Relaxed crystal structures

Sr2Fe2OSe2F2 (I4/mmm), relaxed in r2SCAN+U:
{"group": "I4/mmm", "cell": {"a": 4.106, "c": 18.713}, "sites": [["Sr", "4e", 0, 0, 0.1753], ["Fe", "4c", 0, 0.5, 0], ["O", "2a", 0, 0, 0], ["Se", "4e", 0, 0, 0.4027], ["F", "4d", 0, 0.5, 0.25]]}
